Relaxed surfaces of W16O49 (P1)

Miller indices refer to the conventional cell with roughly a = 10.9 Å, b = 10.8 Å, c = 10.6 Å, alpha = 60.2°, beta = 59.3°, gamma = 57.9°. A slab's termination, or an adsorbate's site, needn't be the most stable one. Unless it was free, the lattice is the bulk crystal's, which may come from another functional.

A (110) slab (98 O and 32 W atoms), relaxed in r2SCAN with the first 57 atoms held:
130
Lattice="10.4177 0 0 0.1906 10.5832 0 0 0 30.4514" pbc="T T F"
O 7.712 7.876 12.738
O 8.031 5.077 12.895
W 6.729 9.446 12.943
W 6.361 3.822 13.036
W 1.43 4.162 13
O 2.909 5.188 13.042
O 8.157 10.527 13.012
O 2.421 2.499 13.121
O 7.646 2.491 13.079
O 2.521 7.757 13.088
W 1.248 9.104 13.055
O 2.843 10.377 13.091
O 0.232 5.497 13.4
W 8.96 6.522 13.353
O 0.126 0.163 13.486
O 5.301 0.209 13.509
W 3.687 1.192 13.549
O 4.983 2.808 13.542
O 10.306 2.891 13.508
O 5.49 5.485 13.471
W 4.123 6.75 13.544
O 10.245 8.079 13.55
O 5.193 8.187 13.489
W 9.224 1.468 13.551
O 7.849 6.856 14.851
O 7.024 9.329 15.15
O 6.86 3.942 15.186
O 1.705 4.035 15.183
O 1.692 9.182 15.199
O 3.499 1.21 15.302
O 8.892 1.371 15.269
O 9.009 6.122 15.301
O 3.803 6.656 15.264
O 5.38 0.184 16.948
O 5.057 2.776 16.876
W 6.469 3.873 16.896
W 1.541 4.131 16.923
O 10.344 8.044 16.908
W 1.327 9.145 16.913
W 6.853 9.404 16.889
O 0.188 0.169 16.982
O 10.356 2.869 16.978
O 0.28 5.503 16.975
O 5.505 5.466 16.993
O 5.257 8.155 16.972
O 2.947 5.172 17.344
O 7.824 7.769 17.315
O 8.241 10.456 17.33
W 3.819 1.206 17.408
W 9.283 1.495 17.412
O 2.487 2.513 17.398
O 7.696 2.483 17.385
W 4.177 6.788 17.419
O 2.592 7.783 17.391
O 8.035 5.063 17.534
W 9.139 6.473 17.51
O 2.924 10.377 17.458
O 1.722 3.989 7.346
O 1.684 9.313 7.32
O 6.886 9.423 7.309
O 6.749 3.906 7.354
O 3.363 1.33 7.567
W 6.428 3.921 9.012
W 1.449 4.149 9
O 10.422 5.411 8.999
O 10.408 7.94 9.002
W 1.338 9.239 8.965
W 6.727 9.472 8.989
O 10.325 0.1 9.06
O 10.393 2.747 9.094
O 5.241 5.42 9.062
O 5.296 8.044 9.117
O 5.147 0.104 9.186
W 3.652 1.29 9.234
O 5.115 2.694 9.166
O 7.847 0.135 9.41
O 2.725 5.426 9.416
O 2.68 7.932 9.449
O 7.907 7.978 9.448
O 7.812 2.682 9.543
O 7.859 5.349 9.507
W 9.233 1.494 9.699
O 2.52 2.735 9.676
W 9.14 6.614 9.67
W 4.121 6.784 9.685
O 2.642 10.527 9.664
O 6.143 3.956 11.314
O 1.09 4.117 11.29
O 0.985 9.165 11.338
O 6.334 9.5 11.252
O 9.528 1.449 11.4
O 4.375 6.747 11.394
O 9.513 6.655 11.381
O 4.013 1.375 11.499
O 6.479 9.345 19.049
O 4.188 1.333 19.127
O 9.489 1.427 19.147
O 6.158 3.945 19.072
O 1.111 4.129 19.067
O 1.02 9.213 19.073
O 9.485 6.622 19.209
O 4.381 6.728 19.153
W 6.44 3.907 20.773
W 1.435 4.102 20.764
W 1.318 9.192 20.774
W 6.753 9.379 20.755
O 2.582 2.659 20.975
O 7.801 2.656 20.97
O 2.78 5.298 20.993
O 2.676 7.947 20.987
O 2.793 10.498 20.973
O 8.096 10.58 20.977
O 7.912 5.21 21.07
O 7.887 7.942 21.072
O 0.11 0.067 21.4
O 5.315 0.062 21.371
W 3.818 1.235 21.428
O 5.195 2.73 21.359
O 0.071 2.811 21.383
O 5.406 5.361 21.393
O 10.493 8.019 21.396
O 5.368 8.108 21.379
W 9.236 1.462 21.479
O 0.2 5.352 21.454
W 9.126 6.527 21.542
W 4.123 6.756 21.489
O 3.593 1.28 23.099
O 8.926 1.432 23.136
O 3.826 6.728 23.148
O 8.918 6.576 23.213

A (110) slab (98 O and 32 W atoms), relaxed in r2SCAN with the first 57 atoms held:
130
Lattice="10.4177 0 0 0.1906 10.5832 0 0 0 30.4514" pbc="T T F"
O 7.712 7.876 12.738
O 8.031 5.077 12.895
W 6.729 9.446 12.943
W 6.361 3.822 13.036
W 1.43 4.162 13
O 2.909 5.188 13.042
O 8.157 10.527 13.012
O 2.421 2.499 13.121
O 7.646 2.491 13.079
O 2.521 7.757 13.088
W 1.248 9.104 13.055
O 2.843 10.377 13.091
O 0.232 5.497 13.4
W 8.96 6.522 13.353
O 0.126 0.163 13.486
O 5.301 0.209 13.509
W 3.687 1.192 13.549
O 4.983 2.808 13.542
O 10.306 2.891 13.508
O 5.49 5.485 13.471
W 4.123 6.75 13.544
O 10.245 8.079 13.55
O 5.193 8.187 13.489
W 9.224 1.468 13.551
O 7.849 6.856 14.851
O 7.024 9.329 15.15
O 6.86 3.942 15.186
O 1.705 4.035 15.183
O 1.692 9.182 15.199
O 3.499 1.21 15.302
O 8.892 1.371 15.269
O 9.009 6.122 15.301
O 3.803 6.656 15.264
O 5.38 0.184 16.948
O 5.057 2.776 16.876
W 6.469 3.873 16.896
W 1.541 4.131 16.923
O 10.344 8.044 16.908
W 1.327 9.145 16.913
W 6.853 9.404 16.889
O 0.188 0.169 16.982
O 10.356 2.869 16.978
O 0.28 5.503 16.975
O 5.505 5.466 16.993
O 5.257 8.155 16.972
O 2.947 5.172 17.344
O 7.824 7.769 17.315
O 8.241 10.456 17.33
W 3.819 1.206 17.408
W 9.283 1.495 17.412
O 2.487 2.513 17.398
O 7.696 2.483 17.385
W 4.177 6.788 17.419
O 2.592 7.783 17.391
O 8.035 5.063 17.534
W 9.139 6.473 17.51
O 2.924 10.377 17.458
O 6.776 3.986 7.343
O 1.609 4.118 7.278
O 1.656 9.329 7.31
O 6.936 9.364 7.295
O 5.026 0.082 8.958
W 6.433 3.943 8.995
W 1.418 4.179 8.951
O 10.35 5.358 9.03
O 10.476 7.897 8.987
W 1.321 9.244 8.959
W 6.71 9.495 8.961
O 10.265 0.049 9.076
O 5.194 2.602 9.069
O 0.059 2.682 9.086
O 5.162 5.357 9.059
O 5.357 7.994 9.118
O 7.751 0.237 9.361
O 2.673 2.743 9.381
O 2.653 5.486 9.381
O 2.463 0.098 9.534
O 7.886 2.782 9.521
O 7.78 5.441 9.512
O 2.743 8.032 9.456
O 7.97 8.083 9.476
W 3.797 1.316 9.695
W 9.228 1.509 9.683
W 9.115 6.643 9.67
W 4.113 6.793 9.673
O 6.312 9.55 11.242
O 6.128 3.928 11.305
O 1.152 4.075 11.27
O 1.023 9.191 11.325
O 4.126 1.344 11.392
O 9.506 1.448 11.383
O 4.363 6.738 11.378
O 9.511 6.666 11.369
O 1.057 4.193 19.03
O 6.523 9.3 19.019
O 9.494 1.416 19.143
O 6.169 3.929 19.069
O 1.025 9.2 19.071
O 4.172 1.326 19.151
O 9.484 6.614 19.208
O 4.373 6.733 19.151
W 1.424 4.107 20.719
W 6.765 9.366 20.732
O 2.566 2.685 20.75
W 6.442 3.894 20.771
W 1.296 9.173 20.779
O 2.818 10.534 20.893
O 7.779 2.605 20.979
O 2.749 5.328 20.995
O 8.156 10.522 20.987
O 7.898 5.162 21.085
O 7.888 7.891 21.072
O 2.691 7.989 21.052
O 5.342 0.043 21.201
W 3.803 1.254 21.325
O 5.17 2.706 21.338
O 0.159 0.058 21.432
O 0.07 2.797 21.356
O 5.383 5.325 21.376
O 10.485 7.999 21.377
O 5.39 8.074 21.38
W 9.239 1.446 21.481
O 0.173 5.335 21.46
W 4.123 6.748 21.503
W 9.107 6.501 21.554
O 3.04 1.788 22.976
O 4.074 0.808 23.148
O 8.95 1.428 23.141
O 8.911 6.562 23.226
O 3.858 6.704 23.166
